Relaxed point defects in ScAl3C3 (R3m)

Each is one defect in a periodic cell, named by the atoms that it adds and removes. Nearby atoms may have rearranged, and its site needn't be the most stable one. Unless it was free, the lattice is the bulk crystal's, which may come from another functional.

One C vacancy (Al27C26Sc9, charge +2), loosely relaxed in r2SCAN:
62
Lattice="-1.6746 4.8343 -8.3917 -3.3493 3.8674 8.3917 5.0239 8.7017 0" pbc="T T T"
Sc 1.671 10.633 -8.367
Al -1.822 6.848 -6.159
Al 0.012 9.675 -6.192
Al 1.68 12.571 -6.199
C -1.674 6.771 -4.203
C 0.001 9.671 -4.203
C 1.677 12.57 -4.213
Al -1.684 4.829 -3.96
Al -0.001 7.743 -3.96
Al 1.672 10.639 -3.959
Al -0.015 3.881 -2.153
Al 0.003 9.679 -2.159
Al 3.326 9.687 -2.16
Al 1.667 12.565 -2.166
Al -1.671 6.749 -2.15
Al 1.657 6.759 -2.129
C -1.687 4.828 -1.583
C 1.675 4.816 -1.551
C -3.355 7.742 -1.554
C -0.016 7.744 -1.559
C 3.356 7.736 -1.559
C 1.666 10.638 -1.574
C -0.003 13.529 -1.575
C 0.004 1.927 -1.546
C -1.681 10.635 -1.548
Sc 4.931 8.651 -0.078
Sc 1.663 3.004 -0.045
Sc -1.591 8.641 -0.032
Sc 1.676 8.703 0.037
Sc 0.005 11.602 0.001
Sc 3.34 11.605 -0.007
Sc 1.675 14.489 -0.003
Sc -0.009 5.791 0.071
C 0.018 3.869 1.322
C -1.663 6.785 1.321
C 1.675 6.772 1.343
C -0.004 9.665 1.346
C 3.361 9.668 1.335
C 1.679 12.574 1.341
C 0.003 15.479 1.34
C -1.677 12.568 1.353
Al -1.693 4.822 2.2
Al -3.357 7.567 2.23
Al 0.013 7.739 2.202
Al -1.537 10.719 2.234
Al 1.681 10.66 2.199
Al 0.021 13.53 2.199
C -1.668 4.837 4.192
C -3.345 7.732 4.189
C 0.004 7.732 4.19
C -1.669 10.637 4.201
C 1.683 10.636 4.195
C 0.005 13.54 4.197
Al -0.002 5.799 4.431
Al -1.668 8.697 4.423
Al 1.676 8.698 4.432
Al -1.684 2.914 4.469
Al -3.342 5.785 4.464
Al 0.014 11.609 4.468
Al 0.011 7.733 6.232
Al 1.681 10.605 6.231
Al -1.662 4.841 6.263

One Sc vacancy (Al27C27Sc8, charge -3), loosely relaxed in r2SCAN:
62
Lattice="-1.6746 4.8343 -8.3917 -3.3493 3.8674 8.3917 5.0239 8.7017 0" pbc="T T T"
Sc -0.02 7.69 -8.351
Sc 1.712 10.686 -8.341
Al -1.669 6.651 -6.277
Al 1.766 12.621 -6.256
Al 0.008 9.676 -6.21
C -1.665 6.755 -4.254
C 0.003 9.675 -4.205
C 1.672 12.568 -4.205
Al -0.012 7.728 -3.983
Al -1.683 4.832 -3.945
Al 1.7 10.627 -3.895
Al -0.004 3.892 -2.174
Al -1.658 6.756 -2.173
Al 1.643 6.753 -2.164
Al 0.004 9.646 -2.134
Al 3.429 9.623 -2.054
Al 1.685 12.578 -2.131
C -0.005 2.011 -1.689
C -3.288 7.699 -1.691
C 3.273 7.694 -1.665
C -1.67 4.84 -1.609
C 1.652 4.836 -1.596
C -0.014 7.72 -1.597
C -1.689 10.63 -1.611
C 1.679 10.628 -1.597
C -0.009 13.55 -1.595
Sc 0 5.798 0.021
Sc -1.723 8.703 0.044
Sc 0.006 11.604 0.044
Sc -1.651 2.851 0.06
Sc -3.378 5.844 0.059
Sc 1.738 8.706 0.051
C 0.004 3.868 1.325
C -1.677 6.775 1.326
C 1.678 6.776 1.327
C 0.002 9.676 1.332
C -1.671 12.571 1.332
C 1.67 12.571 1.328
C -3.285 9.709 1.364
C 3.281 9.713 1.381
C 0.003 15.391 1.383
Al -3.45 7.801 2.112
Al -1.68 4.832 2.19
Al 0.006 7.74 2.183
Al -1.664 10.643 2.186
Al 1.663 10.65 2.213
Al 0.005 13.521 2.214
C -3.357 7.752 4.137
C -1.681 4.831 4.174
C 0.005 7.737 4.187
C -1.68 10.634 4.168
C 1.666 10.654 4.204
C 0.011 13.521 4.205
Al -1.689 8.699 4.407
Al -1.664 2.891 4.494
Al -3.354 5.819 4.494
Al -0.027 5.788 4.51
Al 1.679 8.73 4.495
Al -0.016 11.595 4.53
Al -1.758 4.789 6.329
Al -0.02 7.752 6.258
Al 1.674 10.729 6.335

One Al vacancy (Al26C27Sc9, charge -3), loosely relaxed in r2SCAN:
62
Lattice="-1.6746 4.8343 -8.3917 -3.3493 3.8674 8.3917 5.0239 8.7017 0" pbc="T T T"
Sc 1.685 10.619 -8.332
Al -1.678 6.788 -6.21
Al -0.024 9.638 -6.204
Al 1.706 12.585 -6.22
C -1.688 6.783 -4.198
C -0.017 9.677 -4.194
C 1.681 12.569 -4.213
Al -1.662 4.837 -3.938
Al -0.01 7.74 -3.911
Al 1.676 10.623 -3.949
Al -0.029 3.864 -2.148
Al -1.69 6.739 -2.147
Al 1.674 6.766 -2.147
Al 0.018 9.694 -2.146
Al 3.335 9.687 -2.142
Al 1.672 12.564 -2.148
C -1.681 4.829 -1.604
C 1.673 4.826 -1.616
C -0.008 7.737 -1.617
C 3.341 7.73 -1.603
C 1.67 10.634 -1.584
C -0.001 13.53 -1.581
C -0.1 1.988 -1.546
C -3.353 7.614 -1.543
C -1.582 10.687 -1.531
Sc -1.764 8.747 -0.161
Sc -1.66 2.891 0.006
Sc -3.342 5.812 0.006
Sc 0.003 5.797 0.035
Sc 0 11.596 0.032
Sc 1.672 8.712 0.06
C 0.008 3.868 1.295
C -1.668 6.774 1.297
C 1.674 6.768 1.333
C -3.354 9.666 1.322
C 3.356 9.67 1.336
C 1.673 12.567 1.319
C 0.004 15.476 1.333
C 0.007 9.659 1.361
C -1.677 12.58 1.358
Al -1.675 4.832 2.149
Al -3.33 7.718 2.179
Al -0.038 7.726 2.189
Al -1.685 10.627 2.169
Al 1.703 10.662 2.208
Al 0.042 13.546 2.209
C -1.667 4.834 4.042
C -3.339 7.71 4.192
C 0.001 7.71 4.2
C -1.674 10.633 4.18
C 1.696 10.652 4.206
C 0.029 13.541 4.206
Al 1.667 8.704 4.441
Al -1.674 8.688 4.48
Al 0.005 11.603 4.472
Al -1.676 3.045 4.645
Al -3.22 5.724 4.648
Al -0.12 5.729 4.635
Al 0.031 7.734 6.247
Al 1.682 10.609 6.248
Sc -1.675 6.664 8.24
Sc -3.273 3.907 8.28

One interstitial C atom (Al27C28Sc9, charge +2), loosely relaxed in r2SCAN:
64
Lattice="-1.6746 4.8343 -8.3917 -3.3493 3.8674 8.3917 5.0239 8.7017 0" pbc="T T T"
Sc 1.674 10.629 -8.338
C -0.703 5.405 -6.272
Al 0.008 9.673 -6.173
Al 1.647 12.55 -6.212
Al -1.593 4.883 -4.278
C 1.666 6.76 -4.185
C 0.014 9.688 -4.19
C 3.35 9.66 -4.172
C 1.736 12.603 -4.235
C -1.707 6.832 -4.136
Al -0.007 7.758 -3.923
Al 1.687 10.661 -3.944
Al 0.018 9.69 -2.155
Al 1.751 12.614 -2.195
Al -0.058 3.896 -2.139
Al -1.68 6.703 -2.136
Al 1.653 6.754 -2.114
Al 3.304 9.669 -2.132
C 1.673 4.812 -1.555
C -0.019 7.743 -1.56
C 1.672 10.669 -1.587
C 0.025 13.517 -1.585
C -0.005 1.909 -1.54
C -3.373 7.746 -1.542
C 3.335 7.725 -1.529
C -1.665 10.639 -1.544
C -1.673 4.835 -1.435
Sc 4.948 8.656 -0.072
Sc 1.683 3.023 -0.042
Sc -1.556 8.639 -0.036
Sc 0.028 11.613 -0.023
Sc 3.311 11.62 -0.001
Sc 1.673 14.456 0.001
Sc -0.025 5.783 0.082
Sc 1.674 8.7 0.055
C 3.287 9.69 1.341
C -3.16 9.756 1.344
C -0.012 15.408 1.342
C 0.003 3.87 1.366
C -1.672 6.769 1.366
C 1.664 6.763 1.354
C -0.002 9.669 1.356
C -1.677 12.561 1.355
C 1.665 12.565 1.367
Al -1.7 4.819 2.229
Al 0.009 7.735 2.219
Al -1.484 10.741 2.242
Al 1.647 10.656 2.216
Al 0.002 13.501 2.215
Al -0.346 2.14 2.317
Al -3.344 7.343 2.311
C -1.668 4.836 4.223
C 0.026 7.735 4.203
C 1.668 10.638 4.221
C -3.31 7.676 4.252
Al 0.003 5.802 4.447
Al 1.703 8.699 4.448
Al -1.657 8.682 4.465
Al -0.002 11.601 4.499
Al -1.721 2.928 4.572
Al -3.347 5.748 4.567
Al 0.028 7.735 6.237
Al -1.642 4.854 6.286
Al 1.655 10.595 6.261

One interstitial C atom (Al27C28Sc9, charge +4), loosely relaxed in r2SCAN:
64
Lattice="-1.6746 4.8343 -8.3917 -3.3493 3.8674 8.3917 5.0239 8.7017 0" pbc="T T T"
Sc -1.669 4.836 -8.344
Al -1.674 6.775 -6.18
Al 1.683 12.575 -6.173
Al -0.127 9.75 -6.114
C -0.001 3.868 -4.18
C -1.675 6.766 -4.179
C 1.659 6.761 -4.172
C 0.006 9.658 -4.184
C 3.353 9.683 -4.168
C 1.691 12.578 -4.196
Al -1.66 4.843 -4.031
Al -0.015 7.719 -3.972
Al 1.672 10.646 -3.898
Al 0.015 9.57 -2.179
Al 1.766 12.621 -2.194
Al -0.021 3.88 -2.135
Al -1.673 6.747 -2.134
Al 1.681 6.771 -2.138
Al 3.363 9.627 -2.149
C -1.685 10.631 -1.618
C 1.678 10.635 -1.618
C 0.003 13.543 -1.615
C -0.007 1.94 -1.529
C -1.675 4.838 -1.457
C 1.657 4.832 -1.486
C -3.35 7.725 -1.528
C -0.009 7.723 -1.489
C 3.329 7.725 -1.471
Sc 0.008 11.61 -0.505
Sc 1.651 2.881 0.004
Sc -0.007 5.798 -0.02
Sc 3.361 5.85 0.015
Sc -1.706 8.687 0
Sc 1.726 8.689 0.022
Sc 3.369 11.56 0.005
Sc 1.65 14.541 0.005
C 0.001 3.866 1.376
C -1.674 6.774 1.38
C 1.689 6.78 1.383
C -3.374 9.654 1.36
C 3.373 9.666 1.351
C -0.011 10.065 1.394
C -1.334 12.365 1.391
C 1.334 12.376 1.393
C 0.004 15.493 1.352
C 0.016 11.607 1.611
Al -3.346 7.729 2.21
Al -1.548 4.909 2.284
Al 0.007 7.591 2.279
Al -1.841 10.541 2.261
Al 1.846 10.534 2.283
Al -0.003 13.735 2.283
C -1.68 4.831 4.225
C -0.006 7.746 4.211
C 1.689 10.631 4.223
Al -0.005 11.6 4.302
Al -1.698 8.699 4.418
Al -1.666 2.898 4.48
Al -3.348 5.811 4.483
Al 0 5.801 4.535
Al 1.683 8.694 4.493
Al -0.079 7.8 6.214
Al 1.642 10.671 6.241
Al -1.707 4.816 6.269

One interstitial C atom (Al27C28Sc9, charge -2), loosely relaxed in r2SCAN:
64
Lattice="-1.6746 4.8343 -8.3917 -3.3493 3.8674 8.3917 5.0239 8.7017 0" pbc="T T T"
Sc -0.033 7.722 -8.34
Sc 3.3 13.484 -8.317
Al -1.699 6.769 -6.194
Al -0.04 9.668 -6.202
Al 1.644 12.552 -6.165
C 0.006 3.899 -4.202
C -1.663 6.775 -4.205
C -0.02 9.666 -4.193
C 1.662 12.557 -4.164
C 3.323 9.735 -4.145
Al -1.695 4.835 -3.904
Al 0.032 7.725 -3.936
Al 1.643 10.635 -3.87
Al -0.002 3.887 -2.151
Al -1.676 6.785 -2.161
Al 1.784 6.824 -2.216
Al 3.337 9.605 -2.15
Al -0.03 9.658 -2.131
Al 1.673 12.555 -2.079
C -0.038 1.954 -1.598
C -1.679 4.85 -1.618
C 1.656 4.872 -1.626
C -3.382 7.727 -1.618
C 0.022 7.711 -1.638
C -1.729 10.601 -1.592
C 1.647 10.609 -1.56
C -0.05 13.499 -1.593
C 3.347 7.739 -1.406
Sc -3.345 5.834 -0.006
Sc 0.009 5.818 -0.005
Sc 3.327 5.796 0.03
Sc 1.65 8.649 0.002
Sc -1.695 8.694 0.047
Sc 0.001 11.628 0.047
Sc 3.332 11.6 0.038
C 1.646 12.855 1.245
C -1.675 6.776 1.35
C -0.025 9.519 1.301
C -1.764 12.604 1.295
C -0.036 3.864 1.358
C 1.657 6.746 1.366
C -3.372 9.667 1.37
C 3.334 9.66 1.385
C -0.04 15.532 1.407
Al -1.683 10.632 2.135
C 0.917 11.934 2.1
Al -1.661 4.911 2.173
Al -3.364 7.741 2.197
Al -0.028 7.68 2.189
Al -0.092 13.651 2.206
Al 1.662 10.219 2.331
Al 0.152 11.673 3.963
C -1.591 10.68 4.129
C -1.722 4.812 4.173
C -0.021 7.698 4.202
C 1.708 10.517 4.311
Al -1.7 2.868 4.487
Al -3.376 5.831 4.483
Al -0.041 5.769 4.482
Al -1.665 8.731 4.455
Al 1.648 8.625 4.607
Al -1.727 4.815 6.264
Al -0.048 7.701 6.274
Al 1.6 10.635 6.265

One interstitial C atom (Al27C28Sc9, charge +3, atomic moments summing to 0.5 μB), loosely relaxed in r2SCAN:
64
Lattice="-1.6746 4.8343 -8.3917 -3.3493 3.8674 8.3917 5.0239 8.7017 0" pbc="T T T"
Sc -1.669 4.836 -8.346
Al -1.675 6.776 -6.183
Al 1.686 12.574 -6.175
Al -0.114 9.743 -6.118
C -0.001 3.867 -4.179
C -1.676 6.768 -4.178
C 1.657 6.759 -4.167
C 0.005 9.661 -4.182
C 3.354 9.682 -4.168
C 1.691 12.578 -4.196
Al -1.661 4.843 -4.025
Al -0.015 7.723 -3.97
Al 1.673 10.644 -3.889
Al 0.008 9.579 -2.173
Al 1.759 12.62 -2.188
Al -0.015 3.876 -2.132
Al -1.677 6.75 -2.13
Al 1.679 6.774 -2.136
Al 3.358 9.634 -2.144
C -1.692 10.629 -1.631
C 1.674 10.633 -1.636
C -0.009 13.539 -1.638
C -0.008 1.935 -1.544
C -1.67 4.837 -1.471
C 1.658 4.836 -1.491
C -3.354 7.731 -1.543
C -0.012 7.723 -1.494
C 3.332 7.725 -1.481
Sc 0.006 11.607 -0.478
Sc -1.668 2.887 0.029
Sc 1.651 2.888 -0.001
Sc -3.359 5.811 0.024
Sc -0.01 5.798 -0.008
Sc 3.365 5.845 0.013
Sc -1.697 8.689 0.007
Sc 1.717 8.693 0.018
C 0.017 3.862 1.375
C -1.671 6.782 1.376
C 1.699 6.783 1.378
C -3.372 9.659 1.364
C 3.369 9.668 1.361
C -0.011 10.06 1.398
C -1.34 12.364 1.402
C 1.327 12.371 1.373
C 0.01 15.488 1.362
C 0.014 11.604 1.603
Al -3.342 7.733 2.206
Al -1.539 4.916 2.273
Al 0.002 7.599 2.271
Al -1.834 10.544 2.261
Al 1.835 10.535 2.284
Al -0.008 13.723 2.282
C -1.679 4.83 4.219
C -0.004 7.744 4.208
C 1.688 10.633 4.224
Al -0.005 11.601 4.306
Al -1.694 8.696 4.414
Al -1.67 2.901 4.49
Al -3.346 5.806 4.491
Al -0.006 5.8 4.53
Al 1.68 8.697 4.505
Al -0.078 7.788 6.214
Al 1.651 10.661 6.246
Al -1.7 4.82 6.266

One interstitial C atom (Al27C28Sc9, charge -1, atomic moments summing to 0.6 μB), loosely relaxed in r2SCAN:
64
Lattice="-1.6746 4.8343 -8.3917 -3.3493 3.8674 8.3917 5.0239 8.7017 0" pbc="T T T"
Sc -0.02 7.721 -8.345
Sc 3.303 13.504 -8.329
Al -1.694 6.768 -6.191
Al -0.047 9.674 -6.198
Al 1.639 12.548 -6.16
C 0.004 3.887 -4.201
C -1.66 6.766 -4.2
C -0.028 9.666 -4.19
C 1.66 12.559 -4.16
C 3.297 9.736 -4.132
Al -1.693 4.827 -3.923
Al 0.027 7.727 -3.941
Al 1.619 10.644 -3.825
Al 0.005 3.88 -2.159
Al -1.667 6.773 -2.16
Al 1.77 6.821 -2.213
Al -0.044 9.648 -2.128
Al 3.325 9.601 -2.145
Al 1.671 12.564 -2.076
C -0.037 1.936 -1.6
C -1.675 4.839 -1.586
C 1.657 4.865 -1.622
C -3.374 7.717 -1.604
C 0.017 7.709 -1.624
C -1.729 10.606 -1.582
C 1.634 10.607 -1.576
C -0.05 13.511 -1.585
C 3.345 7.735 -1.414
Sc -1.642 2.887 -0.005
Sc -3.343 5.842 -0.015
Sc 0.018 5.817 -0.017
Sc 3.31 5.804 0.006
Sc -1.697 8.692 0.042
Sc 1.655 8.664 0.002
Sc 0.002 11.608 0.036
C 1.763 12.708 1.24
C -1.676 6.771 1.347
C -0.023 9.552 1.314
C -1.769 12.604 1.31
C -0.013 3.861 1.351
C 1.658 6.755 1.362
C -3.375 9.657 1.364
C 3.334 9.664 1.394
C -0.019 15.476 1.392
Al -1.697 10.618 2.141
C 0.905 12.074 2.105
Al -1.594 4.904 2.183
Al -3.359 7.726 2.197
Al -0.021 7.686 2.193
Al 1.65 10.273 2.307
Al -0.254 13.678 2.274
Al 0.137 11.675 3.989
C -1.596 10.679 4.131
C -1.718 4.811 4.174
C -0.018 7.707 4.203
C 1.706 10.54 4.277
Al -1.667 8.728 4.449
Al -1.688 2.868 4.477
Al -3.382 5.817 4.476
Al -0.039 5.778 4.483
Al 1.652 8.639 4.589
Al -1.719 4.813 6.26
Al -0.046 7.706 6.268
Al 1.603 10.644 6.252

One interstitial Sc atom (Al27C27Sc10, charge +3), loosely relaxed in r2SCAN:
64
Lattice="-1.6746 4.8343 -8.3917 -3.3493 3.8674 8.3917 5.0239 8.7017 0" pbc="T T T"
Sc 0.025 7.736 -8.341
Sc 1.69 10.637 -8.338
Al 0.009 9.667 -6.176
Al 1.686 12.574 -6.193
Sc 0.015 5.808 -5.072
C -1.662 6.759 -4.219
C 0.001 9.72 -4.181
C 3.349 9.672 -4.189
C 1.634 12.543 -4.199
Al 1.677 10.629 -3.956
Al -1.811 4.755 -3.744
Al -0.006 7.897 -3.721
Al -0.001 3.857 -2.078
Al -1.684 6.772 -2.077
Al 1.683 6.773 -2.068
Al 3.324 9.676 -2.133
Al -0.003 9.756 -2.088
Al 1.597 12.522 -2.132
C -0.008 1.927 -1.602
C -1.711 4.814 -1.639
C 1.697 4.811 -1.618
C -3.359 7.732 -1.602
C 3.347 7.733 -1.581
C -0.01 7.767 -1.617
C -1.682 10.631 -1.508
C 1.672 10.639 -1.534
C 0.003 13.532 -1.536
Sc 0.054 11.627 0.027
Sc 3.299 11.611 -0.024
Sc 1.662 14.446 -0.023
Sc 0.014 5.804 0.095
Sc -1.658 8.717 0.054
Sc 1.688 8.709 0.056
C -0.016 3.898 1.32
C -1.656 6.739 1.319
C 1.676 6.769 1.336
C -3.377 9.655 1.261
C 0.039 9.671 1.346
C 3.314 9.679 1.318
C -1.653 12.603 1.344
C 1.68 12.573 1.341
C -0.011 15.434 1.318
Al -0.266 2.083 2.12
Al -3.354 7.423 2.119
Al -1.686 4.825 2.198
Al 0.006 7.74 2.216
Al 1.686 10.646 2.206
Al -1.377 10.808 2.156
Al 0.015 13.538 2.205
C -1.664 4.838 4.199
C -3.349 7.747 4.17
C 0.048 7.706 4.211
C -1.68 10.631 4.186
C 1.68 10.629 4.203
Al -0.004 5.797 4.437
Al 1.672 8.704 4.438
Al -1.699 2.916 4.528
Al -3.347 5.771 4.527
Al 0.03 11.618 4.524
Al -1.535 8.613 4.671
Al -1.653 4.845 6.269
Al 0.076 7.686 6.304
Al 1.67 10.609 6.259
Sc 1.668 12.561 8.385

One interstitial Al atom (Al28C27Sc9, charge +3), relaxed in r2SCAN:
64
Lattice="-1.6746 4.8343 -8.3917 -3.3493 3.8674 8.3917 5.0239 8.7017 0" pbc="T T T"
Sc 0.025 7.748 -8.347
Sc 1.693 10.637 -8.341
Al -1.839 6.867 -6.277
Al 0.012 9.664 -6.181
Al 1.688 12.576 -6.193
Al 0.001 5.8 -4.972
C 0.003 3.956 -4.233
C -1.594 6.723 -4.231
C 1.595 6.72 -4.221
C 0.001 9.717 -4.183
C 1.636 12.545 -4.199
Al 1.676 10.631 -3.95
Al -1.808 4.757 -3.751
Al -0.008 7.889 -3.738
Al -0.003 3.865 -2.083
Al -1.677 6.765 -2.082
Al 1.673 6.766 -2.073
Al 3.335 9.672 -2.15
Al -0.006 9.758 -2.091
Al 1.597 12.522 -2.123
C -0.001 1.932 -1.6
C -1.713 4.813 -1.641
C 1.697 4.806 -1.616
C -3.352 7.734 -1.602
C 3.343 7.731 -1.597
C -0.013 7.768 -1.616
C -1.695 10.624 -1.501
C 1.675 10.634 -1.539
C -0.001 13.536 -1.54
Sc -1.646 8.709 0.046
Sc 5.017 8.693 0
Sc 3.307 11.606 -0.012
Sc 1.661 14.457 -0.01
Sc 0.015 5.806 0.099
Sc 1.69 8.711 0.052
Sc 0.04 11.618 0.051
C -0.008 3.887 1.323
C -1.662 6.752 1.322
C 1.678 6.77 1.337
C 0.026 9.67 1.347
C 3.339 9.675 1.322
C -1.659 12.591 1.347
C 1.677 12.571 1.337
C -0.002 15.458 1.321
C -3.343 9.673 1.482
Al -3.345 7.54 2.113
Al -1.498 10.736 2.134
Al -1.688 4.825 2.187
Al 0.004 7.744 2.21
Al 1.688 10.641 2.199
Al 0.014 13.542 2.199
C -1.666 4.837 4.185
C 0.044 7.708 4.207
C 1.679 10.631 4.192
C 0.001 13.538 4.192
Al -0.004 5.798 4.423
Al 1.673 8.703 4.442
Al -1.67 2.898 4.484
Al -3.349 5.805 4.483
Al -0.009 11.596 4.476
Al -1.543 8.616 4.653
Al -1.661 4.841 6.244
Al 1.671 10.619 6.243
Al 0.075 7.683 6.3

C in place of one Sc atom (Al27C28Sc8, charge +1), loosely relaxed in r2SCAN:
63
Lattice="-1.6746 4.8343 -8.3917 -3.3493 3.8674 8.3917 5.0239 8.7017 0" pbc="T T T"
C -1.678 5.554 -7.322
Al 0.034 9.696 -6.2
Al 1.762 12.406 -6.219
Al -1.688 7.119 -6.038
C -1.657 6.786 -4.184
C 0.008 9.675 -4.2
C 1.682 12.555 -4.229
Al -1.686 4.842 -4.022
Al 0.023 7.747 -3.916
Al 1.717 10.601 -3.91
Al -0.003 3.916 -2.23
Al -1.663 6.734 -2.158
Al 1.651 6.685 -2.174
Al -0.007 9.672 -2.158
Al 1.681 12.574 -2.18
Al 3.437 9.61 -2.091
C -0.016 2.033 -1.695
C -3.291 7.709 -1.669
C 3.266 7.673 -1.67
C -1.671 4.82 -1.578
C 1.656 4.801 -1.553
C 0.006 7.72 -1.58
C -1.697 10.627 -1.575
C 1.693 10.614 -1.573
C -0.005 13.533 -1.612
Sc -1.639 2.95 -0.108
Sc 1.64 2.955 -0.082
Sc -1.718 8.629 -0.052
Sc 1.696 8.635 -0.081
Sc -0.004 5.805 0.036
Sc 0.001 11.574 -0.043
Sc -1.629 14.509 -0.002
Sc 1.623 14.49 0.01
C -3.691 9.546 1.213
C 0.007 3.941 1.33
C -1.692 6.799 1.307
C 1.701 6.791 1.321
C 3.683 9.537 1.259
C 0.009 9.663 1.328
C -1.704 12.516 1.323
C 1.713 12.521 1.303
C -0.003 15.268 1.372
Al -3.454 7.578 2.146
Al -1.71 4.848 2.196
Al 0.029 7.743 2.175
Al -1.514 10.75 2.227
Al 1.537 10.753 2.248
Al 0.009 13.44 2.222
C -3.364 7.752 4.109
C -1.692 10.604 4.15
C -1.69 4.832 4.173
C 0.01 7.722 4.169
C 1.685 10.632 4.18
C 0.018 13.491 4.205
Al -1.678 8.667 4.315
Al -1.688 2.911 4.546
Al -3.365 5.808 4.486
Al -0.029 5.779 4.459
Al 1.679 8.711 4.465
Al -0.01 11.575 4.545
Al -0.017 7.742 6.211
Al -1.759 4.812 6.305
Al 1.678 10.707 6.344

C in place of one Sc atom (Al27C28Sc8, charge -1), loosely relaxed in r2SCAN:
63
Lattice="-1.6746 4.8343 -8.3917 -3.3493 3.8674 8.3917 5.0239 8.7017 0" pbc="T T T"
Sc -0.033 7.688 -8.351
Al -1.673 6.668 -6.278
Al 0.011 9.693 -6.217
Al 1.51 12.74 -6.177
C -1.66 6.767 -4.27
C 0.003 9.686 -4.221
C 1.665 12.58 -4.205
Al -0.009 7.743 -4.068
Al -1.681 4.853 -3.977
Al 1.701 10.623 -3.898
Al -0.012 3.908 -2.165
Al -1.623 6.791 -2.218
Al 1.602 6.796 -2.186
Al -0.004 9.651 -2.165
Al 3.436 9.629 -2.053
Al 1.689 12.567 -2.148
C -0.002 2.028 -1.673
C -3.256 7.707 -1.71
C 3.256 7.692 -1.652
C -1.685 4.869 -1.598
C 1.661 4.864 -1.591
C -0.016 7.747 -1.562
C -1.692 10.632 -1.606
C 1.676 10.632 -1.601
C -0.014 13.569 -1.584
Sc -3.244 5.799 -0.072
Sc 3.26 5.788 -0.089
Sc 0 5.823 0.027
Sc -1.69 8.735 -0.019
Sc 1.696 8.739 -0.002
Sc 0.005 11.616 0.008
Sc -1.649 2.859 0.063
C 0.034 16.118 0.8
C -0.004 3.886 1.318
C -1.693 6.799 1.323
C 1.678 6.795 1.333
C 0.002 9.702 1.331
C -1.662 12.605 1.328
C 1.662 12.605 1.326
C 3.25 9.749 1.391
C -3.258 9.758 1.377
C -0.048 15.194 1.667
Al -1.689 4.84 2.196
Al 0 7.78 2.182
Al -3.216 7.932 2.17
Al -1.636 10.661 2.182
Al 1.639 10.665 2.23
Al -0.004 13.321 2.305
C -3.352 7.764 4.137
C -1.684 4.843 4.171
C 0.005 7.751 4.189
C -1.68 10.649 4.166
C 1.666 10.67 4.218
C 0.014 13.508 4.245
Al -1.674 8.725 4.439
Al -1.662 2.899 4.481
Al -3.354 5.823 4.493
Al -0.029 5.796 4.476
Al 1.661 8.764 4.536
Al -0.013 11.581 4.566
Al -0.022 7.725 6.239
Al -1.756 4.8 6.302
Al 1.686 10.774 6.359

C in place of one Sc atom (Al27C28Sc8, charge -3), loosely relaxed in r2SCAN:
63
Lattice="-1.6746 4.8343 -8.3917 -3.3493 3.8674 8.3917 5.0239 8.7017 0" pbc="T T T"
Sc -0.012 7.723 -8.349
Al -1.661 6.677 -6.292
Al 0.018 9.687 -6.228
Al 1.535 12.738 -6.194
C -1.665 6.778 -4.267
C -0.002 9.694 -4.221
C 1.66 12.59 -4.208
Al -0.007 7.748 -4.067
C 3.349 9.638 -4.142
Al -1.686 4.861 -3.969
Al 1.696 10.635 -3.92
Al -0.012 3.905 -2.167
Al -1.623 6.795 -2.213
Al 1.607 6.773 -2.175
Al -0.005 9.66 -2.166
Al 3.419 9.637 -2.064
Al 1.683 12.574 -2.146
C -0.019 2.026 -1.69
C -3.255 7.722 -1.735
C 3.231 7.713 -1.684
C -1.686 4.873 -1.623
C 1.642 4.853 -1.59
C -0.016 7.749 -1.571
C -1.695 10.643 -1.627
C 1.667 10.643 -1.605
C -0.017 13.566 -1.596
Sc -3.265 5.83 -0.077
Sc 0.009 5.823 0.03
Sc 3.344 5.858 0.001
Sc -1.728 8.736 -0.007
Sc 1.693 8.733 -0.013
Sc -0.005 11.625 0.001
Sc -1.654 2.856 0.06
C 0.096 16.051 0.737
C 0.017 3.875 1.343
C -1.664 6.777 1.348
C 1.699 6.795 1.341
C 0.018 9.678 1.333
C -1.647 12.546 1.341
C -3.259 9.743 1.388
C 3.281 9.742 1.406
C 1.685 12.582 1.354
C -0.014 15.16 1.708
Al -3.293 7.874 2.12
Al -1.683 4.844 2.187
Al 0 7.772 2.176
Al -1.635 10.643 2.172
Al 1.64 10.659 2.221
Al -0.005 13.308 2.305
C -3.365 7.768 4.125
C -1.692 4.852 4.173
C 0.002 7.76 4.193
C -1.684 10.643 4.166
C 1.659 10.677 4.216
Al -1.689 8.718 4.421
Al -1.673 2.907 4.494
Al -3.37 5.83 4.476
Al -0.037 5.809 4.487
Al 1.655 8.777 4.545
Al -0.022 11.58 4.585
Al -1.763 4.818 6.312
Al -0.028 7.753 6.251
Al 1.672 10.793 6.419
